Relaxed structures: WS2 on Bi2Se3

In the stack, the two sheets are strained by up to about 3% to share a cell.

The stack (Bi8S14Se12W7), relaxed in r2SCAN+rVV10:
41
Lattice="8.3293 0 0 -4.1647 7.2134 0 0 0 27.4904" pbc="T T F"
Se 0 0 7.022
Se 4.165 0 7.022
Se -2.082 3.606 7.022
Se 2.082 3.606 7.022
Bi 0 2.404 8.565
Bi 4.165 2.404 8.565
Bi -2.083 6.011 8.566
Bi 2.083 6.012 8.565
Se 2.082 1.201 10.504
Se 6.247 1.201 10.506
Se -0.002 4.808 10.502
Se 4.168 4.812 10.504
Bi -2.08 3.609 12.438
Bi 2.079 3.607 12.434
Bi -4.164 7.212 12.445
Bi 0 7.211 12.438
Se 0.007 2.412 13.991
Se 4.159 2.4 13.968
Se -2.085 6.011 13.995
Se 2.086 6.008 13.992
S 2.095 0.519 17.349
S 1.501 3.606 17.348
S 3.882 5.665 17.349
S -0.886 1.539 17.358
S 4.478 2.576 17.373
S -1.474 4.633 17.353
S 0.901 6.701 17.354
W 0.311 0.17 18.924
W 5.664 1.198 18.935
W 2.689 2.232 18.928
W -0.285 3.26 18.925
W 5.071 4.294 18.931
W 2.095 5.324 18.922
W -0.881 6.353 18.924
S 2.093 0.513 20.497
S -0.877 1.543 20.501
S 4.472 2.575 20.505
S 1.5 3.608 20.496
S -1.472 4.636 20.499
S 3.878 5.668 20.496
S 0.902 6.692 20.5
